Relaxed structures from a DFT study of interstitial H near the interface of HfO2/SiO2 on Si0.75Ge0.25(001) strained to Si

They can include metastable forms and reference structures, such as a clean host or a free molecule. Learned potentials proposed many of the starting structures, and made any amorphous part.

A periodic cell (Ge44H9Hf66O260Si200, net moment 1 μB), relaxed in HSE06:
579
Lattice="10.8885 10.8885 0 -10.8885 10.8885 0 1.0626 -0.3853 38.1647" pbc="T T T"
O -2.574 8.133 0.144
O -8.048 13.647 0.097
O 2.838 13.647 0.093
O -2.574 19.018 0.146
Si -1.414 9.268 0.21
Si -6.847 14.744 0.236
Si 4.038 14.744 0.232
Si -1.415 20.155 0.212
Si 1.594 1.742 0.337
Si 1.996 7.06 0.298
Si -6.824 9.388 0.286
Si 4.065 9.388 0.288
Si 1.592 12.631 0.335
Si 1.994 17.948 0.298
Si -3.684 6.984 0.408
Si -3.685 17.87 0.411
Si -1.758 3.562 0.501
Si -3.398 12.685 0.505
Si 7.49 12.685 0.504
Si -1.758 14.451 0.501
Si 0.244 8.139 1.508
Si 0.243 19.026 1.509
Si 3.058 5.501 1.643
Ge -5.304 8.182 1.636
Ge 5.584 8.181 1.638
Ge -8.065 10.942 1.551
Si -2.384 10.933 1.644
Ge 2.822 10.943 1.55
Si 8.503 10.932 1.643
Si -5.218 13.661 1.625
Si 5.667 13.662 1.619
Si 3.057 16.389 1.642
Ge -2.588 5.387 1.739
Ge -2.589 16.273 1.743
Ge 0.06 2.754 1.769
Ge 0.059 13.643 1.769
Si -6.598 12.258 2.941
Si 4.289 12.259 2.938
Ge 1.545 4.212 3.001
Si -1.079 6.785 2.958
Si -9.377 9.524 2.973
Si 1.511 9.525 2.974
Ge -3.88 9.613 2.978
Ge 7.009 9.612 2.978
Ge 1.545 15.1 3.001
Si -1.079 17.672 2.959
Si -3.987 4.098 3.131
Si -6.562 6.802 3.105
Si 4.327 6.802 3.109
Si -3.983 14.983 3.141
Si -1.13 1.29 3.173
Si -1.129 12.179 3.175
Ge -2.489 8.153 4.345
Ge -2.489 19.04 4.345
Si -2.557 2.718 4.411
Si 0.188 5.506 4.439
Si -7.985 8.199 4.365
Si 2.903 8.201 4.367
Si -5.285 10.93 4.38
Si 5.601 10.931 4.377
Ge -7.964 13.62 4.355
Si -2.55 13.602 4.425
Ge 2.925 13.62 4.354
Si 0.189 16.394 4.44
Si -5.249 5.474 4.513
Si 5.639 5.473 4.517
Si -10.638 10.842 4.469
Si 0.251 10.843 4.473
Si 1.558 6.856 5.747
Si -3.921 12.258 5.749
Si 6.966 12.263 5.74
Si 1.558 17.744 5.747
Si 1.577 1.366 5.798
Si -1.177 4.095 5.767
Si 4.248 4.104 5.78
Si -3.857 6.829 5.818
Si 7.033 6.83 5.821
Si -6.616 9.546 5.763
Si -1.154 9.516 5.769
Si 4.274 9.548 5.765
Si 9.735 9.516 5.767
Si 1.58 12.255 5.801
Si -1.166 14.983 5.778
Si 4.25 14.993 5.777
Si 0.184 2.73 7.139
Ge -2.541 10.889 7.128
Ge 8.347 10.897 7.116
Ge -5.286 13.607 7.141
Ge 5.606 13.611 7.138
Si -2.492 5.472 7.167
Ge 2.894 5.481 7.153
Ge 0.175 8.15 7.169
Si -5.242 8.194 7.158
Si 5.647 8.197 7.159
Si -7.936 10.927 7.161
Si 2.956 10.93 7.165
Si 0.201 13.621 7.155
Si -2.491 16.359 7.171
Ge 2.897 16.369 7.152
Ge 0.175 19.035 7.167
Si -1.162 1.364 8.513
Ge -3.899 4.121 8.538
Si 1.505 4.107 8.514
Si -6.58 6.817 8.532
Si 4.312 6.816 8.533
Si 6.999 9.549 8.538
Ge -9.331 9.568 8.541
Ge 1.561 9.568 8.543
Si -1.159 12.255 8.514
Ge -3.905 15.011 8.539
Si 1.533 14.996 8.539
Si -1.177 6.801 8.591
Si -3.893 9.536 8.55
Si -6.614 12.259 8.574
Si 4.286 12.262 8.575
Si -1.176 17.688 8.592
Si 2.901 2.797 9.854
Si 0.195 5.448 9.938
Si -5.266 5.474 9.937
Si 5.617 5.469 9.944
Ge -7.935 8.169 9.949
Si -2.539 8.189 9.934
Si 8.345 8.2 9.916
Si -5.214 10.913 9.92
Si 0.137 10.896 9.906
Si 5.685 10.92 9.921
Si 11.017 10.885 9.908
Ge -2.541 13.581 9.938
Ge 8.353 13.585 9.942
Si 2.942 13.687 9.888
Si 0.197 16.334 9.943
Ge 2.96 8.171 9.951
Si 1.534 1.397 11.108
Si 1.553 12.285 11.115
Si -1.192 4.113 11.274
Si 4.253 4.114 11.309
Si -3.913 6.834 11.274
Si 1.552 6.802 11.319
Si 6.977 6.847 11.258
Si 9.68 9.533 11.347
Si -6.524 9.555 11.278
Si -1.205 9.55 11.345
Si 4.378 9.559 11.274
Si -1.188 14.987 11.27
Si 4.304 15.004 11.344
Si 1.55 17.691 11.324
Si -3.9 12.223 11.382
Si 6.996 12.228 11.389
Ge 0.164 2.657 12.534
Ge -7.958 10.984 12.485
Ge 2.963 10.999 12.49
Ge 0.183 13.551 12.534
Ge -2.545 16.388 12.641
Ge -2.564 5.478 12.678
Si 2.973 5.539 12.697
Ge -5.209 8.192 12.744
Si 0.199 8.182 12.669
Ge 5.683 8.19 12.743
Si -5.326 13.59 12.674
Si 5.658 13.625 12.75
Si 2.979 16.427 12.693
Si 0.185 19.049 12.687
Si -2.572 10.859 12.798
Si 8.33 10.86 12.793
Si 1.655 9.588 13.846
Si -4.298 15.303 13.812
Ge 1.558 4.078 13.87
Si -9.263 9.585 13.862
Ge 1.58 14.96 13.875
Si -1.057 12.14 14.023
Si -1.153 6.849 14.062
Si -6.632 12.206 14.052
Si 4.29 12.223 14.06
Si 9.762 12.203 14.052
Si 6.98 14.993 14.144
Si -1.159 17.703 14.094
Si -6.656 6.914 14.182
Si 4.188 6.966 14.177
Ge 7.033 9.516 14.342
Ge -3.86 9.515 14.352
H -3.21 14.29 14.887
Si 2.624 2.498 15.216
Si 0.016 5.208 15.213
Si 2.644 13.382 15.228
Si 0.054 16.08 15.243
Si 0.538 0.173 15.289
Si -2.186 2.965 15.306
Si -7.643 8.771 15.335
Si 3.245 8.805 15.341
Si 0.582 11.034 15.276
Si -5.047 5.754 15.442
Si 5.752 5.841 15.449
Si -5.846 10.42 15.376
Si 5.056 10.43 15.383
Si -1.946 13.666 15.487
Si -2.634 7.82 15.627
Si 8.235 7.814 15.63
O 1.547 1.38 15.721
O 1.566 12.259 15.722
O -1.086 4.101 15.773
O -3.826 6.743 15.882
O 7.037 6.744 15.889
O -0.976 14.925 15.861
H 0.775 5.813 16.326
H 0.823 16.719 16.331
O 3.063 3.281 16.565
O 8.172 13.089 16.65
O 3.052 14.181 16.578
O 0.309 10.238 16.687
O 0.305 21.138 16.699
O 2.48 8.664 16.818
H -5.612 10.858 16.783
H 5.302 10.866 16.788
O -2.489 12.917 16.822
O 2.473 19.542 16.81
O 5.099 5.401 16.87
O 5.134 16.274 16.863
O -1.982 8.048 17.121
O -2 18.939 17.123
Si 1.278 9.366 17.672
Si 1.277 20.252 17.669
O -4.328 14.429 17.891
Si 2.62 3.352 18.115
Si 2.604 14.264 18.127
O 6.503 14.44 18.068
O -0.819 5.904 18.176
Si -2.974 13.594 18.213
Si 7.885 13.603 18.155
Si -5.519 15.481 18.232
O -0.826 16.801 18.172
O 1.112 3.984 18.252
O 1.09 14.874 18.264
Si 5.333 15.532 18.274
Si -1.087 7.489 18.362
O 0.336 8.255 18.37
Si -1.096 18.386 18.36
O 0.329 19.143 18.362
O -1.629 3.46 18.63
O -8.217 12.762 18.732
O 2.684 12.787 18.747
O -1.646 14.389 18.724
O 3.9 4.13 18.771
Si -0.354 4.48 18.812
O -8.927 10.248 18.838
O 1.954 10.269 18.832
O 3.848 15.092 18.782
Si -0.355 15.397 18.844
O 7.485 12.384 19.114
O -3.494 12.478 19.231
O 6.012 5.475 19.427
O -4.941 5.575 19.448
Si -8.827 11.627 19.683
Si 2.066 11.643 19.684
O -1.865 7.735 19.791
O -1.866 18.63 19.793
O 0.56 1.25 20.052
O 6.664 10.074 20.131
O 0.57 12.162 20.059
O -4.227 10.089 20.151
O -0.16 4.705 20.387
Si -3.359 11.441 20.447
Si 7.532 11.432 20.405
O -0.135 15.65 20.41
O 9.122 11.134 20.614
O -1.758 11.159 20.572
Si -4.51 5.191 20.963
O -7.964 11.458 21.032
O 2.928 11.458 21.029
Si -4.5 16.05 20.968
Si -0.502 1.02 21.22
O -3.07 4.535 21.245
Si -0.501 11.919 21.215
O -3.064 15.407 21.288
Si -1.692 7.978 21.386
Si -1.692 18.869 21.389
Hf -4.896 8.801 21.47
Hf 5.993 8.791 21.451
O 6.367 6.647 21.639
O -5.617 15.042 21.602
O 5.271 15.056 21.595
O -4.517 6.661 21.667
O 3.243 5.756 21.831
O -0.534 8.94 21.77
O 7.063 12.096 21.792
O 3.238 16.649 21.836
O -0.537 19.831 21.783
O -3.781 12.065 21.861
Hf -1.181 4.454 21.989
O -6.74 8.227 22.042
O 4.149 8.225 22.039
Hf -1.168 15.349 22.001
O -0.86 2.404 22.06
O -0.86 13.299 22.063
O -1.573 6.567 22.235
O 7.843 8.546 22.197
O -3.038 8.553 22.201
O -1.573 17.459 22.236
O 2.851 3.142 22.337
O 1.554 7.703 22.31
O 2.851 14.034 22.334
O 1.553 18.596 22.316
Si 3.881 4.367 22.36
Si 3.881 15.259 22.357
O 0.153 0.273 22.501
Si 3.013 7.186 22.531
O 0.138 11.16 22.497
Si 3.012 18.079 22.536
O 5.413 10.252 22.734
O -5.485 10.257 22.757
Hf -7.751 11.919 22.943
Hf 3.133 11.923 22.939
O 0.383 4.798 23.313
Hf 0.695 9.232 23.289
O 0.389 15.694 23.324
Hf 0.694 20.122 23.298
O 2.59 9.956 23.443
Hf -3.316 6.629 23.488
O -8.298 9.956 23.454
Hf -3.318 17.514 23.479
Hf -4.314 11.72 23.729
Hf 6.576 11.731 23.682
O 4.89 12.821 23.735
O -5.998 12.821 23.752
O 1.584 1.814 23.886
O 1.579 12.706 23.879
O 3.833 4.601 24.012
O -4.423 5.005 23.989
O 3.835 15.489 24.012
O -4.423 15.894 23.99
Hf -0.455 1.539 24.114
O -2.04 4.859 24.108
Hf -0.458 12.427 24.116
O -2.036 15.747 24.112
O 3.344 7.209 24.203
O -5.014 7.603 24.208
O 5.874 7.6 24.199
O -2.484 12.869 24.192
O 8.402 12.866 24.163
O 3.343 18.1 24.209
Hf 1.839 3.825 24.339
Hf -6.454 9.187 24.3
Hf 4.44 9.189 24.283
Hf 1.841 14.714 24.345
O 0.568 7.824 24.819
O 0.567 18.713 24.828
Hf -0.47 6.028 24.89
O -2.168 7.434 24.946
O -0.252 10.607 24.898
O 10.635 10.607 24.899
Hf -0.47 16.918 24.897
O -2.174 18.317 24.943
O -4.676 10.137 25.08
O 6.213 10.149 25.052
Hf 5.036 5.914 25.152
O -7.179 11.213 25.239
O 3.706 11.217 25.226
Hf -3.393 14.494 25.182
Hf 7.494 14.49 25.176
Hf 5.037 16.801 25.154
O 0.111 3.058 25.422
O 0.115 13.946 25.424
O 1.37 5.48 25.617
O 1.369 16.367 25.627
O -4.32 12.557 25.713
O 6.571 12.558 25.688
Hf -6.358 13.074 25.881
Hf 4.534 13.069 25.869
O 2.707 3.002 26.057
O 2.712 13.888 26.056
O -5.31 14.892 26.094
O 5.58 14.889 26.093
Hf 2.15 7.311 26.17
O -7.186 8.766 26.198
O 3.702 8.769 26.182
Hf 2.15 18.198 26.177
O -4.196 6.26 26.492
O 6.688 6.264 26.494
O 3.748 6.021 26.669
O -2.286 9.762 26.69
O 8.603 9.758 26.681
O 3.749 16.908 26.672
O -1.106 5.989 26.767
O -1.111 16.88 26.771
Hf -2.593 7.572 26.946
Hf 8.293 7.573 26.944
Hf -4.07 10.632 26.939
Hf 6.82 10.637 26.913
O 1.452 0.765 27.021
O 1.274 9.113 27.033
Hf -0.366 10.422 26.952
Hf 10.521 10.419 26.953
O 1.453 11.654 27.019
O 1.275 20.002 27.038
O -2.908 3.745 27.071
Hf -7.875 10.463 27.08
Hf 3.014 10.463 27.07
O -2.908 14.638 27.077
O -0.964 1.448 27.205
O -0.963 12.338 27.21
Hf 0.931 2.703 27.323
Hf 0.932 13.591 27.324
O -6.204 11.779 27.52
O 4.689 11.774 27.506
O -4.383 8.805 27.733
O 6.498 8.817 27.723
Hf -4.383 4.907 28.058
Hf -4.385 15.801 28.061
O 1.935 6.892 28.227
O -0.919 7.924 28.183
O 1.939 17.782 28.233
O -0.92 18.815 28.184
O 7.256 12.018 28.343
O -0.508 3.904 28.363
O -3.63 12.019 28.359
O -0.507 14.796 28.365
O 2.236 3.775 28.482
Hf -2.02 13.381 28.545
Hf 8.867 13.377 28.541
O 2.237 14.663 28.482
O -5.986 14.559 28.628
O 4.904 14.557 28.627
Hf 3.37 5.461 28.653
O -2.868 6.163 28.707
Hf 3.373 16.347 28.654
O -2.872 17.057 28.709
Hf -0.936 5.848 28.908
Hf -0.94 16.739 28.911
O -5.676 6.383 29.011
O 5.209 6.389 29.008
O -8.127 9.71 29.042
O 2.768 9.707 29.032
O -0.272 10.319 29.031
O 10.615 10.32 29.032
Hf 0.826 8.501 29.137
Hf 0.824 19.39 29.14
Hf -5.298 12.766 29.367
Hf 5.59 12.759 29.363
O 0.916 1.858 29.521
O 0.915 12.747 29.52
Hf -5.124 8.318 29.559
Hf 5.762 8.326 29.552
O -3.597 14.347 29.573
O 7.293 14.343 29.57
O -5.488 10.469 29.808
O 5.399 10.476 29.811
O -7.161 12.387 30.065
O 3.725 12.387 30.057
O 0.172 6.927 30.273
O 0.17 17.815 30.274
Hf 2.351 2.96 30.364
O 9.262 12.749 30.429
O -1.625 12.753 30.433
Hf 2.35 13.848 30.364
O 2.89 5.095 30.536
O -3.512 8.202 30.54
O 7.373 8.208 30.536
O 2.889 15.982 30.537
Hf -7.28 10.356 30.686
Hf 3.603 10.357 30.682
Hf -0.001 11.364 30.744
Hf 10.887 11.363 30.745
O -1.351 4.638 30.915
O -1.352 15.527 30.916
O 0.899 9.347 31.044
O 0.891 20.235 31.047
O -6.481 8.47 31.061
O 4.407 8.473 31.056
O -5.039 13.375 31.408
O 5.848 13.373 31.404
Hf -2.965 14.118 31.563
Hf 7.923 14.118 31.559
O 1.942 0.833 31.762
O 1.059 3.675 31.823
O 1.942 11.724 31.759
O 1.057 14.563 31.824
Si -0.31 4.483 32.129
Si -3.177 8.396 32.105
Si 7.709 8.399 32.102
Si -0.311 15.371 32.129
O 3.504 3.376 32.224
O -3.821 4.912 32.243
O 3.504 14.264 32.222
O -3.82 15.802 32.245
Hf 0.27 7.853 32.303
Hf 0.266 18.741 32.305
O 2.395 7.203 32.42
O -1.719 7.834 32.362
O -1.013 10.974 32.437
O 9.874 10.977 32.439
O 2.393 18.09 32.422
O -1.723 18.722 32.359
O -3.425 9.94 32.485
O 7.463 9.942 32.484
Hf 2.513 5.177 32.617
Hf 2.511 16.064 32.618
Si -6.064 13.477 32.675
Si 4.825 13.476 32.672
O 0.35 5.799 32.774
O -3.078 12.582 32.794
O 7.809 12.584 32.793
O 0.348 16.687 32.776
O -4.384 7.579 32.919
O 6.502 7.581 32.915
O -7.677 9.829 32.862
O 3.209 9.83 32.859
O -6.642 11.997 33.039
O 4.247 11.996 33.037
O 4.728 5.942 33.102
Hf -6.837 7.941 33.126
Hf 4.053 7.943 33.123
Si -2.48 11.124 33.088
Si 8.407 11.126 33.088
Si 2.739 11.352 33.149
O 4.729 16.83 33.104
O -1.119 3.573 33.236
Si -8.149 11.351 33.151
O -1.122 14.461 33.235
Si -4.512 5.929 33.252
Si 6.375 5.931 33.252
O -5.465 14.189 34.013
O 5.423 14.188 34.01
O 0.296 8.704 34.095
O 0.292 19.592 34.096
O 1.916 0.772 34.465
O 1.914 11.662 34.462
O 2.438 5.19 34.577
O 2.437 16.077 34.578
O -3.703 5.83 34.662
O -2.628 10.941 34.71
O 8.259 10.943 34.709
O -3.707 16.723 34.664
Si -0.909 3.417 34.895
Si -0.911 14.306 34.895
O 3.417 7.598 34.977
O 3.414 18.485 34.98
O 0.617 2.869 35.236
O 0.615 13.758 35.236
O -1.263 4.892 35.436
O -1.627 7.447 35.406
O -2.097 13.371 35.426
O 8.792 13.372 35.426
O -1.267 15.781 35.434
O -1.63 18.336 35.408
O 3.481 2.517 35.492
Si -0.134 8.123 35.527
O 3.48 13.406 35.49
Si -5.783 13.664 35.539
Si 5.104 13.664 35.536
Si -0.137 19.01 35.528
Si 1.951 1.941 35.596
Si -2.404 6.045 35.624
Si 2.44 6.438 35.599
Si 1.949 12.83 35.594
Si -2.407 16.934 35.625
Si 2.437 17.324 35.6
Si -3.088 12.113 35.72
Si 7.8 12.114 35.719
O -4.698 12.44 35.663
O 6.19 12.442 35.663
O 0.935 6.968 35.881
O 0.932 17.854 35.88
O -0.079 9.191 36.779
O -5.452 14.651 36.794
O 5.433 14.653 36.791
O -0.08 20.077 36.781
O 1.861 12.13 37.05
O 1.863 1.242 37.052
O 2.84 5.864 37.069
O -3.025 5.98 37.12
O 2.837 16.752 37.07
O -3.026 16.866 37.122
H -5.115 9.576 37.242
H 5.776 9.577 37.245
O -2.783 11.654 37.227
O 8.106 11.654 37.226
H -0.206 3.612 37.345
H -0.207 14.504 37.346
O -6.875 7.906 37.982
O 4.014 7.907 37.981
